Relaxed structures: CaNi2Ga

In CaNi2Ga, one Ca atom in 9 (20-fold site) was replaced by Na or Ti. All runs used one cell of 36 atoms, in which the atoms and the lattice relaxed.

CaNi2Ga (C2/m), relaxed in r2SCAN:
{"group": "C2/m", "cell": {"a": 9.047, "b": 5.22, "c": 8.368, "beta": 111.06}, "sites": [["Ca", "2a", 0, 0, 0], ["Ca", "4i", 0.1387, 0, 0.416], ["Ga", "2d", 0, 0.5, 0.5], ["Ga", "4i", 0.1681, 0.5, 0.003], ["Ni", "4i", 0.0805, 0.5, 0.2424], ["Ni", "8j", 0.1685, 0.2507, 0.7573]]}

CaNi2Ga (C2/m), relaxed in PBEsol:
{"group": "C2/m", "cell": {"a": 8.978, "b": 5.181, "c": 8.335, "beta": 110.99}, "sites": [["Ca", "2a", 0, 0, 0], ["Ca", "4i", 0.1384, 0, 0.4152], ["Ga", "2d", 0, 0.5, 0.5], ["Ga", "4i", 0.1676, 0.5, 0.0018], ["Ni", "4i", 0.0816, 0.5, 0.2436], ["Ni", "8j", 0.1686, 0.2497, 0.7561]]}

CaNi2Ga (C2/m), relaxed in r2SCAN+rVV10:
{"group": "C2/m", "cell": {"a": 9.006, "b": 5.196, "c": 8.341, "beta": 111.03}, "sites": [["Ca", "2a", 0, 0, 0], ["Ca", "4i", 0.1386, 0, 0.4157], ["Ga", "2d", 0, 0.5, 0.5], ["Ga", "4i", 0.1679, 0.5, 0.0027], ["Ni", "4i", 0.0809, 0.5, 0.2428], ["Ni", "8j", 0.1686, 0.2503, 0.7569]]}

Na substituting for Ca (20-fold site) in CaNi2Ga (C2/m), 1 in 9, relaxed in r2SCAN:
{"group": "C2/m", "cell": {"a": 9.026, "b": 15.626, "c": 8.345, "beta": 111.06}, "sites": [["Ca", "4g", 0, 0.3329, 0], ["Ca", "4i", 0.1319, 0, 0.3995], ["Ca", "8j", 0.1396, 0.3339, 0.417], ["Ga", "2d", 0, 0.5, 0.5], ["Ga", "4h", 0, 0.1664, 0.5], ["Ga", "4i", 0.1738, 0.5, 0.0018], ["Ga", "8j", 0.1644, 0.1627, 0.002], ["Na", "2a", 0, 0, 0], ["Ni", "4i", 0.0816, 0.5, 0.2414], ["Ni", "8j", 0.0813, 0.1691, 0.2443], ["Ni", "8j", 0.1645, 0.4156, 0.7552], ["Ni", "8j", 0.1697, 0.2502, 0.7598], ["Ni", "8j", 0.1722, 0.0841, 0.7545]]}

Na substituting for Ca (20-fold site) in CaNi2Ga (C2/m), 1 in 9, relaxed in PBEsol:
{"group": "C2/m", "cell": {"a": 8.963, "b": 15.516, "c": 8.313, "beta": 111.01}, "sites": [["Ca", "4g", 0, 0.333, 0], ["Ca", "4i", 0.1323, 0, 0.4001], ["Ca", "8j", 0.1393, 0.3339, 0.4162], ["Ga", "2d", 0, 0.5, 0.5], ["Ga", "4h", 0, 0.1665, 0.5], ["Ga", "4i", 0.1729, 0.5, 0.001], ["Ga", "8j", 0.1643, 0.1631, 0.001], ["Na", "2a", 0, 0, 0], ["Ni", "4i", 0.0822, 0.5, 0.2426], ["Ni", "8j", 0.0825, 0.169, 0.2455], ["Ni", "8j", 0.1647, 0.4153, 0.7541], ["Ni", "8j", 0.1695, 0.2504, 0.7584], ["Ni", "8j", 0.1719, 0.0838, 0.7534]]}

Na substituting for Ca (20-fold site) in CaNi2Ga (C2/m), 1 in 9, relaxed in r2SCAN+rVV10:
{"group": "C2/m", "cell": {"a": 8.984, "b": 15.553, "c": 8.319, "beta": 111.03}, "sites": [["Ca", "4g", 0, 0.3329, 0], ["Ca", "4i", 0.132, 0, 0.3994], ["Ca", "8j", 0.1395, 0.3339, 0.4166], ["Ga", "2d", 0, 0.5, 0.5], ["Ga", "4h", 0, 0.1664, 0.5], ["Ga", "4i", 0.1738, 0.5, 0.0015], ["Ga", "8j", 0.1642, 0.1626, 0.0016], ["Na", "2a", 0, 0, 0], ["Ni", "4i", 0.0818, 0.5, 0.2417], ["Ni", "8j", 0.0818, 0.169, 0.2447], ["Ni", "8j", 0.1647, 0.4155, 0.7548], ["Ni", "8j", 0.1697, 0.2503, 0.7595], ["Ni", "8j", 0.172, 0.0839, 0.754]]}

Ti substituting for Ca (20-fold site) in CaNi2Ga (C2/m), 1 in 9, spin-polarized, relaxed in r2SCAN:
{"group": "C2/m", "cell": {"a": 8.966, "b": 15.521, "c": 8.373, "beta": 110.86}, "sites": [["Ca", "4g", 0, 0.3333, 0], ["Ca", "4i", 0.1352, 0, 0.4085], ["Ca", "8j", 0.1388, 0.3337, 0.4151], ["Ga", "2d", 0, 0.5, 0.5], ["Ga", "4h", 0, 0.1675, 0.5], ["Ga", "4i", 0.1792, 0.5, 0.0027], ["Ga", "8j", 0.1624, 0.1613, 0.0027], ["Ni", "4i", 0.0789, 0.5, 0.2369], ["Ni", "8j", 0.081, 0.1653, 0.2444], ["Ni", "8j", 0.1658, 0.0829, 0.7555], ["Ni", "8j", 0.1699, 0.2501, 0.762], ["Ni", "8j", 0.1706, 0.4178, 0.7551], ["Ti", "2a", 0, 0, 0]]}

Ti substituting for Ca (20-fold site) in CaNi2Ga (C2/m), 1 in 9, spin-polarized, relaxed in PBEsol:
{"group": "C2/m", "cell": {"a": 8.889, "b": 15.392, "c": 8.347, "beta": 110.76}, "sites": [["Ca", "4g", 0, 0.3335, 0], ["Ca", "4i", 0.137, 0, 0.4128], ["Ca", "8j", 0.1382, 0.3336, 0.4138], ["Ga", "2d", 0, 0.5, 0.5], ["Ga", "4h", 0, 0.1679, 0.5], ["Ga", "4i", 0.1787, 0.5, 0.002], ["Ga", "8j", 0.1623, 0.1617, 0.002], ["Ni", "4i", 0.0792, 0.5, 0.2375], ["Ni", "8j", 0.0818, 0.1642, 0.2455], ["Ni", "8j", 0.164, 0.0822, 0.755], ["Ni", "8j", 0.1698, 0.2502, 0.7609], ["Ni", "8j", 0.1723, 0.4181, 0.7544], ["Ti", "2a", 0, 0, 0]]}

Ti substituting for Ca (20-fold site) in CaNi2Ga (C2/m), 1 in 9, spin-polarized, relaxed in r2SCAN+rVV10:
{"group": "C2/m", "cell": {"a": 8.926, "b": 15.452, "c": 8.346, "beta": 110.84}, "sites": [["Ca", "4g", 0, "1/3", 0], ["Ca", "4i", 0.1354, 0, 0.4087], ["Ca", "8j", 0.1387, 0.3337, 0.4148], ["Ga", "2d", 0, 0.5, 0.5], ["Ga", "4h", 0, 0.1675, 0.5], ["Ga", "4i", 0.1789, 0.5, 0.0024], ["Ga", "8j", 0.1624, 0.1614, 0.0023], ["Ni", "4i", 0.0792, 0.5, 0.2374], ["Ni", "8j", 0.0813, 0.1652, 0.2448], ["Ni", "8j", 0.1658, 0.0827, 0.7551], ["Ni", "8j", 0.1699, 0.2502, 0.7616], ["Ni", "8j", 0.1706, 0.4177, 0.7549], ["Ti", "2a", 0, 0, 0]]}
